Relaxed point defects in MgZn4S5 (I-4)

Each is one defect in a periodic cell, named by the atoms that it adds and removes. Nearby atoms may have rearranged, and its site needn't be the most stable one. Unless it was free, the lattice is the bulk crystal's, which may come from another functional.

One S vacancy (Mg5S24Zn20, charge +2), relaxed in r2SCAN+rVV10:
49
Lattice="0 8.5729 -5.428 8.5729 0 -5.428 -4.2864 -4.2864 -8.1421" pbc="T T T"
Zn 1.672 3.391 -16.274
S 4.278 -0.007 -14.955
S 2.472 5.166 -14.951
S 0.893 1.746 -14.868
Zn 2.609 0.835 -13.615
Zn -0.846 2.593 -13.582
Mg -4.212 4.306 -13.562
Mg 4.266 4.286 -13.612
S 1.714 -0.871 -12.302
S -1.755 0.915 -12.266
S 3.388 2.507 -12.175
S -0.007 4.289 -12.217
S 5.203 -2.477 -12.128
S 5.156 5.992 -12.127
Zn 3.205 -2.098 -11.182
Zn 5.371 2.113 -11.206
Mg -0.041 -0.019 -10.855
Zn -3.441 1.684 -10.885
Zn 1.708 3.491 -10.875
Zn -1.694 5.082 -10.837
Zn 6.928 5.15 -10.808
Zn 3.449 6.91 -10.825
S -2.549 3.377 -9.554
S 2.538 5.189 -9.568
S 0.89 1.782 -9.514
S 6.079 3.399 -9.514
S -0.923 -1.758 -9.446
S 7.689 6.854 -9.45
Zn -2.62 -0.828 -8.178
Zn -0.842 2.623 -8.195
Zn 7.788 2.561 -8.169
Mg 4.28 4.311 -8.16
Zn 0.777 -2.581 -8.147
Zn 0.89 5.956 -8.141
Zn 6.39 -1.068 -7.792
Zn 2.162 1.061 -7.824
S -1.693 0.871 -6.872
S 1.771 7.675 -6.854
S 1.775 -0.911 -6.843
S 6.828 0.905 -6.824
S 0 4.278 -6.79
S 3.403 2.56 -6.73
Mg 0.013 -0.024 -5.39
Zn 5.102 1.663 -5.437
Zn 1.691 3.478 -5.397
S 4.293 0.009 -4.06
S -0.879 -1.796 -4.028
S 0.921 1.749 -4.046
Zn 2.592 0.848 -2.707

One S vacancy (Mg5S24Zn20, charge +1, atomic moments summing to 0.3 μB), relaxed in r2SCAN+rVV10:
49
Lattice="0 8.5729 -5.428 8.5729 0 -5.428 -4.2864 -4.2864 -8.1421" pbc="T T T"
Zn 1.689 3.42 -16.276
S 2.521 5.18 -14.961
S 4.285 0.001 -14.946
S 0.89 1.754 -14.877
Zn 2.598 0.839 -13.596
Zn -0.851 2.592 -13.582
Mg 4.287 4.271 -13.578
S 1.758 -0.877 -12.262
S -1.754 0.891 -12.277
S 3.386 2.499 -12.157
S -0.003 4.285 -12.217
S 5.163 6.039 -12.163
S 5.188 -2.494 -12.138
Zn 5.2 1.805 -10.963
Zn 3.371 -1.801 -10.935
Mg -0.016 -0.006 -10.856
Zn -3.433 1.689 -10.883
Zn 1.698 3.46 -10.861
Zn -1.693 5.11 -10.848
Zn 6.894 5.144 -10.847
Zn 3.446 6.893 -10.842
S -2.53 3.381 -9.554
S 2.526 5.186 -9.557
S 0.908 1.764 -9.472
S 6.048 3.389 -9.547
S 7.68 6.826 -9.454
S -0.9 -1.758 -9.444
Zn -2.606 -0.841 -8.159
Zn -0.843 2.605 -8.161
Zn 7.747 2.588 -8.169
Mg 4.281 4.294 -8.153
Mg -4.274 -4.269 -8.138
Zn 0.824 -2.596 -8.15
Zn 2.489 0.909 -8.061
Zn 0.863 5.981 -8.141
Zn 6.109 -0.917 -8.037
S 1.79 -0.901 -6.861
S 6.801 0.905 -6.852
S -1.745 0.88 -6.845
S -0.001 4.287 -6.793
S 1.758 7.689 -6.839
S 3.408 2.527 -6.74
Mg 0.018 -0.008 -5.432
Zn 5.131 1.686 -5.422
Zn 1.689 3.444 -5.425
S 4.292 0.006 -4.064
S -0.896 -1.765 -4.035
S 0.902 1.754 -4.034
Zn 2.591 0.854 -2.707

One S vacancy (Mg5S24Zn20, charge -3, atomic moments summing to 0.5 μB), relaxed in r2SCAN+rVV10:
49
Lattice="0 8.5729 -5.428 8.5729 0 -5.428 -4.2864 -4.2864 -8.1421" pbc="T T T"
Zn 1.69 3.423 -16.272
S 4.313 0.049 -14.911
S 0.88 1.716 -14.882
S 2.535 5.094 -14.945
Zn -0.847 2.568 -13.567
Mg 4.305 -4.168 -13.498
Zn 2.598 0.865 -13.502
Mg 4.306 4.267 -13.481
S 1.67 -0.921 -12.356
S -1.761 0.855 -12.265
S 5.191 6.156 -12.259
S -0.018 4.247 -12.175
S 3.512 2.442 -12.058
S 5.11 -2.405 -12.038
Zn -3.425 1.724 -10.867
Zn 6.813 5.196 -10.925
Zn 3.449 6.829 -10.91
Mg 0.047 -0.002 -10.834
Zn 1.745 3.365 -10.849
Zn -1.709 5.23 -10.824
Zn 3.262 -1.246 -10.506
Zn 5.298 1.269 -10.547
S -2.517 3.421 -9.555
S 6.073 3.467 -9.574
S 2.529 5.161 -9.528
S 7.698 6.845 -9.469
S -0.886 -1.79 -9.441
S 0.985 1.714 -9.443
Zn 5.559 -0.169 -8.587
Zn 2.98 0.171 -8.527
Zn -0.752 2.609 -8.234
Zn 0.803 6.015 -8.185
Zn 0.881 -2.652 -8.119
Zn -2.575 -0.849 -8.087
Zn 7.703 2.657 -8.138
Mg 4.273 4.186 -8.13
S -1.678 0.942 -6.936
S 3.317 2.375 -6.866
S 1.689 -0.963 -6.765
S 6.883 0.94 -6.823
S 0.012 4.308 -6.794
S 1.746 7.699 -6.805
Zn 5.089 1.691 -5.556
Zn 1.744 3.381 -5.504
Mg -0.065 -0.01 -5.409
S 4.289 -0.013 -4.092
S -0.969 -1.703 -3.954
S 0.885 1.77 -4.018
Zn 2.597 0.84 -2.729

One interstitial S atom (Mg5S26Zn20, charge -2), loosely relaxed in r2SCAN+rVV10:
51
Lattice="0 8.5729 -5.428 8.5729 0 -5.428 -4.2864 -4.2864 -8.1421" pbc="T T T"
Zn 1.724 3.473 -16.317
S 2.553 5.192 -14.958
S 4.336 -0.058 -14.888
S 1.104 1.691 -14.927
Mg 4.352 4.304 -13.597
Zn 2.718 0.842 -13.506
Zn -0.522 2.457 -13.51
S 4.984 -2.639 -12.363
S -1.694 0.888 -12.221
S 0.197 4.18 -12.21
S 5.161 6.1 -12.187
S 1.739 -0.738 -12.107
S 3.482 2.562 -12.128
Zn -1.907 4.7 -11.303
Zn 3.468 -1.705 -10.873
Zn -3.495 1.585 -10.913
Zn 6.828 5.165 -10.864
Zn 5.188 1.679 -10.818
Zn 3.459 6.96 -10.842
Mg -0.033 0.057 -10.706
Zn 1.816 3.476 -10.746
S -1.21 6.326 -10.019
S -2.578 3.226 -9.585
S 4.3 -0.013 -9.477
S 6.058 3.413 -9.543
S 2.543 5.277 -9.489
S 7.691 6.838 -9.511
S -0.847 -1.758 -9.355
S 0.939 1.812 -9.366
Zn 0.589 6.046 -8.387
Zn 6.124 -0.928 -8.279
Zn 0.896 -2.586 -8.06
Zn 2.631 0.849 -8.056
Zn -0.869 2.578 -8.105
Mg 4.3 4.303 -8.132
Zn -2.559 -0.89 -8.049
Zn 7.672 2.492 -8.048
S -0.083 4.378 -6.853
S -1.7 0.854 -6.751
S 1.723 -0.838 -6.739
S 3.285 2.64 -6.717
S 6.426 1.148 -6.624
S 2.118 7.624 -6.53
Zn 1.605 3.592 -5.463
Zn 4.922 1.934 -5.215
Mg -0.063 -0.108 -5.126
S 4.236 0.065 -3.983
S 0.95 1.96 -4.035
S -0.222 -0.415 -2.667
Zn 2.505 0.799 -2.556
Mg -0.115 -0.052 -0.313

One interstitial S atom (Mg5S26Zn20, charge -1, atomic moments summing to 0.7 μB), loosely relaxed in r2SCAN+rVV10:
51
Lattice="0 8.5729 -5.428 8.5729 0 -5.428 -4.2864 -4.2864 -8.1421" pbc="T T T"
Zn 1.714 3.481 -16.299
S 4.327 -0.027 -14.904
S 1.015 1.723 -14.926
S 2.514 5.197 -14.939
S -2.064 3.896 -14.478
Zn 2.673 0.851 -13.55
Mg 4.329 4.307 -13.597
Zn -0.6 2.504 -13.526
S 4.934 -2.565 -12.294
S -1.762 0.917 -12.305
S 1.731 -0.803 -12.219
S 3.465 2.538 -12.16
S 5.147 6.087 -12.161
S 0.14 4.234 -12.148
Zn -1.952 4.806 -11.244
Zn -3.5 1.626 -10.918
Zn 6.824 5.151 -10.872
Zn 3.403 -1.661 -10.826
Mg -0.003 0.137 -10.848
Zn 5.156 1.661 -10.821
Zn 1.817 3.442 -10.787
Zn 3.428 6.937 -10.828
S -1.294 6.461 -9.874
S -2.575 3.254 -9.586
S 6.039 3.411 -9.551
S 4.264 -0.003 -9.453
S 2.549 5.214 -9.499
S 7.666 6.83 -9.507
S -0.787 -1.566 -9.376
S 0.921 1.812 -9.398
Zn 0.488 5.632 -8.526
Zn 6.124 -0.892 -8.171
Zn 0.856 -2.566 -8.064
Zn -2.573 -0.883 -8.054
Zn 2.581 0.831 -8.075
Zn -0.923 2.452 -8.113
Zn 7.695 2.594 -8.111
Mg 4.293 4.272 -8.123
S 6.563 1.039 -6.82
S -0.119 4.213 -6.824
S 1.713 -0.849 -6.72
S -1.708 0.8 -6.695
S 3.313 2.58 -6.723
Mg 8.443 -0.022 -5.643
Zn 1.622 3.508 -5.47
Zn 5.02 1.819 -5.355
Mg 0.005 -0.127 -5.07
S 4.263 0.062 -4.021
S 0.925 1.907 -3.998
Zn 2.658 1.049 -2.638
S 0.25 -0.821 -2.481

One interstitial Mg atom (Mg6S25Zn20, charge +2), loosely relaxed in r2SCAN+rVV10:
51
Lattice="0 8.5729 -5.428 8.5729 0 -5.428 -4.2864 -4.2864 -8.1421" pbc="T T T"
Zn 1.651 3.439 -16.282
S 2.463 5.207 -15.024
S 4.277 0.018 -14.919
S 0.892 1.761 -14.888
Zn 2.559 0.828 -13.572
Zn -0.823 2.587 -13.584
Mg 4.054 4.218 -13.582
S 1.743 -0.897 -12.276
S -1.752 0.919 -12.255
S 5.149 -2.506 -12.184
S 0.027 4.282 -12.232
S 5.181 6.028 -12.194
S 3.364 2.473 -12.137
Zn -1.7 5.147 -11.036
Zn 3.409 -1.686 -10.883
Mg 0.003 -0.015 -10.863
Zn -3.469 1.62 -10.901
Zn 5.131 1.703 -10.864
Zn 1.681 3.417 -10.852
Zn 3.363 6.926 -10.823
Zn 6.881 5.139 -10.661
S 2.579 5.147 -9.584
S -0.91 -1.751 -9.457
S 4.259 0.008 -9.53
S 0.909 1.742 -9.46
S -2.537 3.426 -9.523
S 6.052 3.362 -9.528
S 7.69 6.856 -9.418
Zn 0.816 -2.577 -8.172
Zn -2.604 -0.86 -8.168
Zn 5.928 -0.682 -8.153
Zn 2.601 0.85 -8.137
Zn -0.793 2.406 -8.129
Zn 7.738 2.602 -8.126
Mg 4.307 4.271 -8.119
Mg -1.686 5.125 -8.119
Zn 1.065 6.027 -8.137
S 1.77 -0.903 -6.863
S -1.784 0.85 -6.813
S 6.825 0.913 -6.819
S 0.036 4.279 -6.765
S 1.793 7.716 -6.816
S 3.393 2.517 -6.734
Mg 0.052 0.053 -5.477
Zn 5.135 1.697 -5.428
Zn 1.809 3.392 -5.327
S 4.28 -0.002 -4.093
S -0.848 -1.738 -4.037
S 0.887 1.759 -4.007
Zn 2.611 0.866 -2.719
Mg 0.007 0.007 -0.009

S in place of one Mg atom (Mg4S26Zn20, charge +2), loosely relaxed in r2SCAN+rVV10:
50
Lattice="0 8.5729 -5.428 8.5729 0 -5.428 -4.2864 -4.2864 -8.1421" pbc="T T T"
Zn 1.633 3.516 -16.225
S 4.254 0.081 -14.951
S 2.528 5.202 -14.958
S 0.878 1.793 -14.891
Zn 2.568 0.906 -13.546
Zn -0.848 2.598 -13.549
Mg 4.264 4.272 -13.546
S 1.769 -0.857 -12.254
S -1.77 0.89 -12.296
S 5.149 -2.449 -12.166
S -0.014 4.296 -12.224
S 3.378 2.536 -12.123
S 5.153 6.024 -12.109
Zn -3.373 1.732 -10.875
Zn 5.13 1.695 -10.858
Zn 6.852 5.045 -10.897
Zn -1.696 5.103 -10.869
Zn 3.382 6.866 -10.851
Zn 3.385 -1.647 -10.8
Mg -0.01 0.028 -10.849
Zn 1.668 3.446 -10.833
S -0.904 -1.751 -9.453
S 4.322 0.011 -9.451
S -2.545 3.414 -9.548
S 6.056 3.37 -9.494
S 2.51 5.181 -9.522
S 7.635 6.854 -9.499
S 0.893 1.767 -9.435
Zn 5.949 -0.995 -8.154
Zn -2.595 -0.782 -8.214
Zn -0.863 2.569 -8.16
Zn 7.82 2.681 -8.184
Zn 0.778 5.91 -8.194
Zn 0.837 -2.576 -8.139
Zn 2.579 0.845 -8.129
Mg 4.274 4.292 -8.126
S 1.712 7.674 -6.886
S 1.754 -0.891 -6.838
S -1.793 0.89 -6.84
S -0.002 4.256 -6.782
S 6.938 0.799 -6.709
S 3.446 2.496 -6.727
Mg -0.02 -0.007 -5.463
S 8.506 -0.009 -5.437
Zn 1.718 3.414 -5.449
Zn 5.077 1.729 -5.293
S -0.922 -1.766 -4.054
S 4.247 -0.02 -4.049
S 0.883 1.747 -4.046
Zn 2.576 0.918 -2.727

S in place of one Mg atom (Mg4S26Zn20, charge +4), loosely relaxed in r2SCAN+rVV10:
50
Lattice="0 8.5729 -5.428 8.5729 0 -5.428 -4.2864 -4.2864 -8.1421" pbc="T T T"
Zn 1.546 3.624 -16.17
S 4.218 0.138 -15.003
S 0.868 1.831 -14.925
S 2.55 5.221 -14.941
Zn 2.554 0.973 -13.558
S 4.239 -4.243 -13.543
Zn -0.803 2.594 -13.496
Mg 4.248 4.272 -13.505
S 5.052 -2.758 -12.416
S 1.796 -0.841 -12.303
S -1.744 0.865 -12.328
S 0.037 4.297 -12.227
S 3.374 2.542 -12.091
S 5.126 6.032 -12.07
Zn 6.789 4.904 -11.027
Mg 0.023 0.034 -10.865
Zn 5.13 1.688 -10.872
Zn -3.223 1.714 -10.839
Zn 1.691 3.445 -10.781
Zn 3.337 6.865 -10.826
Zn 3.252 -1.578 -10.734
Zn -1.508 4.964 -10.732
S 7.811 7.112 -9.662
S -0.879 -1.746 -9.46
S 4.335 0.005 -9.472
S -2.548 3.4 -9.487
S 6.038 3.373 -9.498
S 2.467 5.223 -9.463
S 0.896 1.755 -9.427
Zn -2.582 -0.702 -8.371
Zn 7.864 2.758 -8.271
Zn 5.889 -1.099 -8.205
Zn 0.704 5.895 -8.158
Zn 0.85 -2.54 -8.115
Zn 2.585 0.843 -8.132
Zn -0.852 2.498 -8.132
Mg 4.262 4.307 -8.129
S 1.763 -0.874 -6.835
S -1.831 0.816 -6.842
S 0.014 4.208 -6.774
S 3.489 2.479 -6.746
S 1.543 7.765 -6.702
S 7.053 0.766 -6.639
Mg -0.024 -0.02 -5.483
Zn 1.757 3.367 -5.464
Zn 5.028 1.736 -5.24
S -0.937 -1.77 -4.065
S 0.882 1.729 -4.064
S 4.19 -0.016 -4.021
Zn 2.54 0.96 -2.705

S in place of one Mg atom (Mg4S26Zn20, charge -2), loosely relaxed in r2SCAN+rVV10:
50
Lattice="0 8.5729 -5.428 8.5729 0 -5.428 -4.2864 -4.2864 -8.1421" pbc="T T T"
Zn 1.704 3.324 -16.253
S 2.516 5.14 -14.986
S 4.361 0.028 -14.875
S 0.865 1.69 -14.815
Zn 2.592 0.793 -13.563
Zn -0.902 2.62 -13.577
Mg 4.28 4.269 -13.581
S 5.242 -2.597 -12.159
S 1.754 -0.926 -12.249
S -1.722 0.895 -12.209
S 3.391 2.502 -12.169
S 0.04 4.274 -12.178
S 5.145 6.081 -12.239
Zn 3.496 -1.8 -10.958
Zn 5.146 1.694 -10.851
Zn 6.923 5.343 -10.9
Mg 0.024 -0.024 -10.822
Zn -3.407 1.745 -10.826
Zn 1.711 3.414 -10.818
Zn -1.675 5.195 -10.846
Zn 3.459 6.835 -10.816
S 6.064 3.523 -9.712
S 4.193 -0.038 -9.592
S -2.467 3.43 -9.5
S 2.578 5.116 -9.494
S -0.862 -1.764 -9.401
S 0.912 1.741 -9.402
S 7.722 6.811 -9.35
Zn 5.977 -0.84 -8.255
Zn 7.886 2.842 -8.341
Zn 0.883 -2.616 -8.123
Zn 2.632 0.833 -8.09
Zn -0.812 2.628 -8.094
Mg 4.367 4.173 -8.1
Zn -2.572 -0.919 -8.033
Zn 0.968 6.049 -8.046
S 6.458 1.316 -7.524
S 1.771 -0.912 -6.786
S -1.725 0.905 -6.804
S 0.045 4.318 -6.755
S 1.654 7.704 -6.657
S 3.448 2.456 -6.646
S 7.134 0.222 -5.83
Mg 0.019 0.023 -5.37
Zn 1.771 3.462 -5.432
Zn 5.265 1.465 -5.218
S -0.804 -1.763 -3.972
S 1.001 1.781 -4.03
S 4.174 -0.107 -3.901
Zn 2.519 0.766 -2.523

S in place of one Mg atom (Mg4S26Zn20, charge +3, atomic moments summing to 0.7 μB), loosely relaxed in r2SCAN+rVV10:
50
Lattice="0 8.5729 -5.428 8.5729 0 -5.428 -4.2864 -4.2864 -8.1421" pbc="T T T"
Zn 1.573 3.598 -16.193
S 4.239 0.102 -14.983
S 0.937 1.792 -14.932
S 2.509 5.229 -14.914
Zn -0.795 2.572 -13.583
S 4.172 -4.202 -13.451
Zn 2.581 0.924 -13.541
Mg 4.245 4.288 -13.514
S 4.977 -2.631 -12.256
S 1.765 -0.827 -12.25
S -1.759 0.886 -12.318
S -0.017 4.28 -12.234
S 3.383 2.537 -12.11
S 5.156 6.047 -12.095
Zn 6.83 4.986 -10.981
Zn 5.134 1.705 -10.857
Mg -0.025 0.019 -10.839
Zn -3.269 1.712 -10.843
Zn 1.655 3.412 -10.834
Zn -1.631 5.016 -10.811
Zn 3.371 6.872 -10.842
Zn 3.296 -1.601 -10.734
S 2.502 5.165 -9.553
S 7.7 7.127 -9.561
S -2.559 3.402 -9.501
S 6.073 3.388 -9.502
S -0.921 -1.775 -9.45
S 4.354 0.018 -9.446
S 0.885 1.749 -9.426
Zn -2.607 -0.763 -8.29
Zn 7.835 2.689 -8.206
Zn 0.769 5.881 -8.215
Zn 0.812 -2.545 -8.098
Zn 5.966 -0.999 -8.14
Zn 2.587 0.85 -8.129
Zn -0.861 2.522 -8.136
Mg 4.272 4.305 -8.147
S 1.89 7.557 -7.004
S 1.76 -0.873 -6.83
S -1.825 0.831 -6.835
S 0.009 4.23 -6.782
S 3.449 2.513 -6.745
S 6.934 0.849 -6.6
Mg -0.022 -0.016 -5.462
Zn 1.726 3.386 -5.439
Zn 5.054 1.768 -5.289
S -0.944 -1.782 -4.073
S 4.244 0.002 -4.072
S 0.878 1.729 -4.042
Zn 2.571 0.889 -2.73

S in place of one Mg atom (Mg4S26Zn20, charge -1, atomic moments summing to 0.7 μB), loosely relaxed in r2SCAN+rVV10:
50
Lattice="0 8.5729 -5.428 8.5729 0 -5.428 -4.2864 -4.2864 -8.1421" pbc="T T T"
Zn 1.714 3.373 -16.266
S 2.52 5.161 -14.971
S 4.311 -0.035 -14.887
S 0.881 1.727 -14.843
Zn 2.594 0.839 -13.572
Zn -0.902 2.59 -13.599
Mg 4.301 4.299 -13.574
S 1.76 -0.86 -12.226
S -1.74 0.883 -12.223
S 3.404 2.529 -12.181
S 0.031 4.252 -12.209
S 5.203 6.085 -12.185
S 5.229 -2.536 -12.081
Zn 3.455 -1.737 -10.886
Zn 5.147 1.699 -10.885
Zn -1.661 5.103 -10.856
Zn 6.94 5.236 -10.855
Zn 3.453 6.872 -10.851
Mg -0.004 -0.003 -10.81
Zn -3.41 1.68 -10.822
Zn 1.709 3.421 -10.844
S 6.04 3.451 -9.628
S 2.563 5.153 -9.552
S 4.24 0.012 -9.543
S -2.496 3.386 -9.512
S -0.886 -1.778 -9.432
S 0.911 1.76 -9.418
S -0.823 6.772 -9.447
S 7.711 6.765 -9.35
Zn 5.955 -0.937 -8.302
Zn 7.79 2.724 -8.288
Zn 0.85 -2.614 -8.137
Zn -2.585 -0.929 -8.078
Zn 2.616 0.871 -8.095
Zn -0.825 2.6 -8.112
Mg 4.307 4.255 -8.121
Zn 0.951 6.021 -8.083
S 6.496 1.08 -7.224
S 1.777 -0.902 -6.831
S -1.739 0.88 -6.828
S 0.023 4.299 -6.776
S 1.721 7.68 -6.754
S 3.392 2.532 -6.68
S 7.553 0.45 -5.524
Mg 0.016 -0.014 -5.415
Zn 1.705 3.456 -5.407
Zn 5.183 1.654 -5.287
S 4.266 -0.039 -4.018
S 0.934 1.745 -4.022
Zn 2.562 0.759 -2.614

S in place of one Zn atom (Mg5S26Zn19, charge +3, atomic moments summing to 0.7 μB), relaxed in r2SCAN+rVV10:
50
Lattice="0 8.5729 -5.428 8.5729 0 -5.428 -4.2864 -4.2864 -8.1421" pbc="T T T"
Zn 1.664 3.439 -16.284
S 4.011 0.157 -15.14
S 2.538 5.194 -15.016
S 0.867 1.76 -14.921
Zn -0.837 2.551 -13.571
Mg 4.309 4.337 -13.564
Zn 2.488 0.888 -13.536
S 1.72 -0.893 -12.26
S -1.785 0.871 -12.285
S 3.405 2.532 -12.216
S 0.054 4.228 -12.214
S 5.169 6.081 -12.141
Zn -3.433 1.763 -10.967
Mg -0.037 0.052 -10.877
Zn 6.875 5.162 -10.891
Zn 3.291 -1.555 -10.762
Zn 4.999 1.693 -10.833
Zn 1.759 3.42 -10.834
Zn 3.461 6.891 -10.807
Zn -1.468 5.094 -10.749
S 6.053 3.363 -9.661
S -2.549 3.416 -9.595
S 2.537 5.173 -9.551
S 4.317 -0.001 -9.471
S 0.933 1.726 -9.461
S 7.647 6.863 -9.479
S -0.932 -1.79 -9.245
Zn -0.778 2.7 -8.322
Zn 7.653 2.562 -8.21
Mg 4.306 4.255 -8.187
S -2.471 -0.95 -8.064
Zn 6 -0.849 -8.09
Zn 2.621 0.868 -8.105
Zn 0.884 5.91 -8.115
Zn 1.031 -2.659 -7.988
S -1.769 0.684 -6.92
S -3.195 -2.411 -6.761
S 1.809 -0.873 -6.812
S 6.802 0.929 -6.829
S -0.028 4.221 -6.783
S 1.756 7.636 -6.797
S 3.404 2.542 -6.742
Zn 1.704 3.415 -5.458
Zn 5.104 1.691 -5.445
Mg 0.099 -0.074 -5.343
S -0.865 -1.765 -3.953
S 4.269 0.055 -4.025
S 0.877 1.782 -4.012
Zn 2.466 0.705 -2.772
Mg -0.022 -0.005 -0.072

Mg in place of one S atom (Mg6S24Zn20, charge +2), relaxed in r2SCAN+rVV10:
50
Lattice="0 8.5729 -5.428 8.5729 0 -5.428 -4.2864 -4.2864 -8.1421" pbc="T T T"
Zn 1.669 3.374 -16.34
S 4.211 -0.003 -15.004
S 2.479 5.087 -14.96
S 0.866 1.726 -14.932
Zn -0.889 2.541 -13.668
Zn 2.557 0.864 -13.608
Mg 4.278 4.27 -13.556
S 1.709 -0.907 -12.347
S -1.791 0.876 -12.327
S 0.006 4.199 -12.261
S 3.368 2.498 -12.184
S 5.181 6.011 -12.16
Mg 5.753 -1.342 -11.212
Zn -3.477 1.658 -10.957
Mg -0.048 -0.006 -10.933
Zn 5.107 1.772 -10.888
Zn 6.916 5.179 -10.852
Zn 3.441 6.841 -10.868
Zn 1.7 3.404 -10.844
Zn -1.543 4.838 -10.765
Zn 3.047 -1.682 -10.728
S 6.054 3.403 -9.59
S 2.475 5.174 -9.561
S -0.86 -1.816 -9.517
S 4.327 -0.069 -9.54
S 0.88 1.703 -9.479
S -2.568 3.273 -9.514
S 7.715 6.905 -9.502
Zn -2.574 -0.799 -8.47
Zn 7.687 2.544 -8.202
Zn -0.811 2.568 -8.169
Mg 4.264 4.259 -8.193
Zn 0.818 -2.632 -8.131
Zn 2.545 0.842 -8.128
Zn 0.879 5.975 -8.09
Zn 6.032 -0.865 -8.002
Mg -4.145 -4.02 -7.949
S 1.792 -0.945 -6.887
S -1.801 0.754 -6.839
S 6.89 0.89 -6.792
S 3.396 2.49 -6.782
S -0.018 4.26 -6.813
S 1.69 7.733 -6.814
Mg 0.12 -0.003 -5.451
Zn 5.11 1.621 -5.488
Zn 1.697 3.406 -5.471
S -0.952 -1.79 -4.108
S 4.271 -0.034 -4.101
S 0.89 1.758 -4.045
Zn 2.576 0.793 -2.766

Mg in place of one S atom (Mg6S24Zn20, charge +4), relaxed in r2SCAN+rVV10:
50
Lattice="0 8.5729 -5.428 8.5729 0 -5.428 -4.2864 -4.2864 -8.1421" pbc="T T T"
Zn 1.675 3.403 -16.284
S 4.328 -0.008 -14.929
S 2.523 5.268 -14.939
S 0.973 1.783 -14.822
Zn -0.827 2.626 -13.661
Zn 2.691 0.86 -13.575
Mg -4.142 4.245 -13.632
Mg 4.339 4.312 -13.584
S -1.947 1.066 -12.378
S 3.494 2.508 -12.169
S 5.228 6.033 -12.151
S 1.79 -0.828 -12.116
S 0.017 4.142 -12.088
Zn 3.391 -2.274 -11.368
Zn 5.473 2.11 -11.183
Mg -0.303 0.135 -11.079
Zn -3.532 1.75 -10.832
Zn 1.86 3.433 -10.843
Zn -1.659 5.075 -10.76
Zn 6.977 5.161 -10.829
Zn 3.554 6.892 -10.835
S 2.592 5.196 -9.592
S -0.752 -1.692 -9.474
Mg 1.725 -0.866 -9.497
S 1.012 1.641 -9.5
S -2.508 3.358 -9.525
S 6.149 3.427 -9.513
S 7.674 6.901 -9.46
Zn -2.541 -0.779 -8.191
Zn -0.803 2.599 -8.185
Zn 7.833 2.581 -8.166
Mg 4.372 4.389 -8.181
Zn 0.944 5.977 -8.183
Zn 0.675 -2.789 -7.965
Zn 6.453 -1.011 -7.798
Zn 2.25 1.265 -7.614
S 1.868 -0.888 -6.93
S -1.607 0.86 -6.865
S 0.026 4.3 -6.863
S 1.848 7.719 -6.941
S -3.198 -2.552 -6.818
S 6.884 0.952 -6.8
S 3.518 2.726 -6.614
Mg 0.085 -0.004 -5.37
Zn 5.186 1.673 -5.398
Zn 1.645 3.531 -5.421
S 4.334 0.028 -4.072
S 0.981 1.799 -4.051
S -0.833 -1.77 -4.041
Zn 2.654 0.895 -2.757

Mg in place of one S atom (Mg6S24Zn20, charge -2), loosely relaxed in r2SCAN+rVV10:
50
Lattice="0 8.5729 -5.428 8.5729 0 -5.428 -4.2864 -4.2864 -8.1421" pbc="T T T"
Zn 1.648 3.357 -16.276
S 4.309 0.047 -14.897
S 0.831 1.675 -14.882
S 2.513 4.988 -14.916
Zn 2.559 0.847 -13.577
Zn -0.903 2.576 -13.611
Mg 4.332 4.285 -13.46
S -0.002 4.261 -12.276
S 5.151 6.177 -12.255
S -1.845 0.947 -12.229
S 1.858 -0.854 -12.131
S 3.462 2.433 -12.095
Zn 6.824 5.286 -10.971
Mg -0.066 0.003 -10.91
Zn 1.688 3.451 -10.939
Zn -1.655 5.174 -10.891
Zn 3.457 6.796 -10.863
Zn -3.497 1.779 -10.831
Zn 3.958 -1.915 -10.452
Zn 5.702 1.486 -10.493
Mg 3.143 0.606 -10.378
S 6.15 3.602 -9.551
S -0.863 -1.776 -9.485
S 0.975 1.726 -9.548
S -2.52 3.436 -9.547
S 2.536 5.103 -9.538
S 7.676 6.886 -9.484
Zn 5.024 -0.258 -8.957
Zn 0.784 5.977 -8.268
Zn 0.907 -2.578 -8.155
Zn -0.765 2.624 -8.249
Zn -2.551 -0.85 -8.128
Zn 7.667 2.64 -8.067
Mg 4.267 4.139 -8.138
Zn 3.069 0.624 -7.749
S -1.601 0.923 -6.982
S -3.324 -2.646 -6.905
S 6.676 0.91 -6.928
S 1.73 7.646 -6.905
S -0.012 4.307 -6.818
S 1.665 -0.961 -6.675
S 3.368 2.619 -6.494
Mg 8.469 0.01 -5.599
Zn 5.213 1.72 -5.358
Mg -0.107 -0.051 -5.332
Zn 1.58 3.475 -5.349
S 4.275 -0.016 -4.063
S -1.021 -1.779 -3.981
S 0.823 1.765 -3.971
Zn 2.574 0.842 -2.729

Mg in place of one S atom (Mg6S24Zn20, charge -4), loosely relaxed in r2SCAN+rVV10:
50
Lattice="0 8.5729 -5.428 8.5729 0 -5.428 -4.2864 -4.2864 -8.1421" pbc="T T T"
Zn 1.598 3.445 -16.281
S 2.422 5.194 -15.1
S 0.713 1.686 -15.041
S 4.283 0.049 -14.885
Zn 2.45 0.946 -13.726
Mg 4.23 4.543 -13.654
Zn -0.886 2.579 -13.621
Mg -4.204 4.288 -13.484
S 3.261 2.659 -12.378
S 1.626 -0.718 -12.336
S -1.932 0.972 -12.282
S -0.117 4.358 -12.349
S 5.227 -2.514 -12.18
S 5.269 5.997 -12.027
Zn 1.588 3.565 -11.058
Mg -0.178 0.041 -10.956
Zn 3.415 6.87 -10.943
Zn -3.511 1.782 -10.772
Zn 6.91 5.055 -10.755
Zn -1.699 5.221 -10.841
Mg 2.875 0.825 -10.714
Zn 4.179 -1.345 -10.046
Zn 5.386 0.891 -10.035
S 0.788 1.857 -9.714
S 2.59 5.099 -9.614
S -0.942 -1.732 -9.519
S 6.145 3.329 -9.498
S -2.568 3.48 -9.527
S -0.771 6.721 -9.36
S 7.649 6.839 -9.411
Zn 0.878 -2.52 -8.221
Zn 5.8 -0.779 -8.231
Zn 3.575 0.349 -8.21
Zn -0.835 2.584 -8.209
Mg 4.258 4.029 -8.221
Zn 0.952 5.863 -8.178
Zn -2.567 -0.815 -8.068
Zn 7.72 2.573 -8.031
S -1.7 0.95 -6.913
S 1.735 7.654 -6.882
S 1.671 -0.916 -6.784
S 0.011 4.252 -6.786
S 6.924 0.911 -6.658
S 3.306 2.496 -6.667
Zn 5.133 1.754 -5.464
Mg -0.116 -0.042 -5.4
Zn 1.667 3.407 -5.396
S 4.235 0.016 -4.123
S 0.841 1.736 -3.99
Zn 2.568 0.841 -2.741
